Relaxed surfaces of GaSbO4 (P-421m)

Miller indices refer to the conventional cell with roughly a = 4.6 Å, c = 6.1 Å. A slab's termination, or an adsorbate's site, needn't be the most stable one. Unless it was free, the lattice is the bulk crystal's, which may come from another functional.

A (110) slab (8 Ga, 32 O and 8 Sb atoms), relaxed in r2SCAN+rVV10:
48
Lattice="6.0875 0 0 0 6.4913 0 0 0 26.5788" pbc="T T F"
O 0.759 4.868 7.021
O 3.782 4.868 7.091
Ga 5.342 4.868 8.128
Sb 2.242 4.868 8.205
O 2.279 0.431 8.283
O 5.33 0.392 8.303
O 2.279 2.814 8.283
O 5.33 2.853 8.303
Sb 3.84 1.623 8.548
Ga 0.728 1.623 8.619
O 0.797 4.868 9.596
O 3.765 4.868 9.618
O 0.777 1.623 10.476
O 3.78 1.623 10.473
Ga 0.729 4.868 11.518
O 5.326 3.579 11.632
Sb 3.859 4.868 11.561
O 5.326 6.158 11.632
O 2.302 3.604 11.67
O 2.302 6.133 11.67
Sb 2.237 1.623 11.785
Ga 5.37 1.623 11.787
O 0.762 1.623 13.033
O 3.808 1.623 12.987
O 0.762 4.868 13.546
O 3.808 4.868 13.592
Sb 2.237 4.868 14.794
Ga 5.37 4.868 14.792
O 5.326 0.333 14.947
O 2.302 0.359 14.909
O 2.302 2.887 14.909
O 5.326 2.913 14.947
Sb 3.859 1.623 15.018
Ga 0.729 1.623 15.061
O 0.777 4.868 16.103
O 3.78 4.868 16.105
O 0.797 1.623 16.983
O 3.765 1.623 16.961
Ga 0.728 4.868 17.96
Sb 3.84 4.868 18.031
O 5.33 3.638 18.276
O 2.279 3.677 18.296
O 2.279 6.06 18.296
O 5.33 6.099 18.276
Sb 2.242 1.623 18.373
Ga 5.342 1.623 18.451
O 3.782 1.623 19.488
O 0.759 1.623 19.558

A (100) slab (6 Ga, 24 O and 6 Sb atoms), relaxed in r2SCAN+rVV10:
36
Lattice="4.5901 0 0 0 6.0875 0 0 0 27.5666" pbc="T T F"
O 2.948 2.304 7.027
O 3.039 5.33 7.015
Ga 2.465 0.746 8.013
Sb 2.374 3.843 8.019
O 1.299 2.301 8.844
O 1.3 5.311 8.83
O 3.669 0.763 9.475
O 3.669 3.789 9.496
Sb 0.032 2.235 10.339
Ga 0.044 5.358 10.329
O 0.956 0.762 11.221
O 0.937 3.792 11.204
O 3.251 5.319 11.742
O 3.231 2.297 11.767
Ga 2.331 0.721 12.633
Sb 2.332 3.855 12.635
O 1.431 2.299 13.503
O 1.415 5.32 13.531
O 3.71 0.767 14.036
O 3.726 3.789 14.064
Sb 0.037 2.232 14.932
Ga 0.036 5.366 14.934
O 0.956 0.768 15.825
O 0.936 3.79 15.8
O 3.251 5.325 16.346
O 3.232 2.295 16.363
Ga 2.339 0.729 17.238
Sb 2.327 3.852 17.228
O 1.374 2.298 18.071
O 1.374 5.324 18.092
O 3.595 0.777 18.736
O 3.594 3.787 18.723
Sb 0.079 2.245 19.547
Ga 0.17 5.342 19.553
O 0.653 3.783 20.539
O 0.744 0.757 20.552

A (101) slab (6 Ga, 24 O and 6 Sb atoms), relaxed in r2SCAN+rVV10:
36
Lattice="4.5901 0 0 0 7.624 0 0 0 24.7968" pbc="T T F"
O 0.957 1.209 7.096
O 3.927 4.338 7.427
Ga 0.058 2.657 7.753
O 1.418 6.154 7.962
Sb 2.057 0.273 8.389
O 3.161 1.887 8.57
Sb 0.01 5.228 9.003
O 0.976 3.501 9.158
O 3.677 7.009 9.203
O 1.321 0.93 10.031
Ga 2.327 2.65 10.197
O 3.194 4.46 10.274
O 0.846 5.957 10.725
Ga 4.55 0.092 11.076
O 3.679 1.85 11.294
O 1.437 3.371 11.818
Sb 2.278 5.171 11.893
O 3.142 6.909 12.055
O 0.847 0.764 12.741
Sb 4.573 2.502 12.904
O 3.732 4.302 12.979
O 1.384 5.823 13.503
Ga 2.255 7.581 13.72
O 3.141 1.716 14.072
O 0.899 3.214 14.522
Ga 0.032 5.023 14.6
O 3.616 6.743 14.766
O 1.382 0.664 15.594
O 3.271 4.172 15.639
Sb 2.305 2.445 15.794
O 0.866 5.787 16.227
Sb 4.352 7.4 16.408
O 3.713 1.519 16.835
Ga 2.353 5.017 17.043
O 1.632 3.335 17.37
O 3.252 6.464 17.7

A (210) slab (10 Ga, 40 O and 10 Sb atoms), relaxed in r2SCAN+rVV10 with the first 24 atoms held:
60
Lattice="6.0875 0 0 0 10.2637 0 0 0 25.1375" pbc="T T F"
Sb 2.234 9.237 10.624
Ga 5.364 9.237 10.624
O 5.32 0.838 11.245
O 2.299 0.865 11.255
O 0.768 5.537 11.462
O 3.789 5.528 11.49
Ga 0.723 2.053 11.651
Sb 3.854 2.053 11.651
O 0.768 8.832 11.839
O 3.789 8.842 11.812
O 2.299 3.24 12.046
O 5.32 3.268 12.056
Sb 2.234 5.132 12.677
Ga 5.364 5.132 12.677
O 2.299 7.024 13.307
O 5.32 6.996 13.298
O 0.768 1.431 13.514
O 3.789 1.422 13.542
Ga 0.723 8.211 13.703
Sb 3.854 8.211 13.703
O 0.768 4.727 13.892
O 3.789 4.736 13.864
O 2.299 9.398 14.099
O 5.32 9.426 14.108
O 2.292 9.087 6.925
O 5.315 8.998 6.981
O 0.757 3.473 7.317
O 3.774 3.468 7.394
Sb 3.825 10.093 7.518
Ga 0.738 10.027 7.554
O 2.283 1.105 7.839
O 5.316 1.112 7.769
Ga 5.337 3.004 8.32
Sb 2.236 3.018 8.426
O 2.267 5.103 9.034
O 5.342 5.056 9.013
O 0.757 9.574 9.412
O 3.792 9.58 9.437
Sb 3.843 6.098 9.62
Ga 0.726 6.083 9.668
O 0.782 2.701 9.776
O 3.777 2.72 9.801
O 2.294 7.357 9.892
O 5.317 7.372 9.909
Sb 2.229 0.985 14.808
Ga 5.321 0.933 14.88
O 5.327 2.941 15.561
O 2.262 2.992 15.573
O 3.789 7.514 15.557
O 0.771 7.572 15.584
Sb 3.832 4.149 15.715
Ga 0.721 4.153 15.663
O 3.753 0.68 15.936
O 0.75 0.653 15.977
O 2.294 5.258 16.419
O 5.316 5.267 16.399
Sb 2.247 7.232 16.875
Ga 5.339 7.164 16.902
O 3.792 7.295 18.005
O 0.748 7.186 18.064
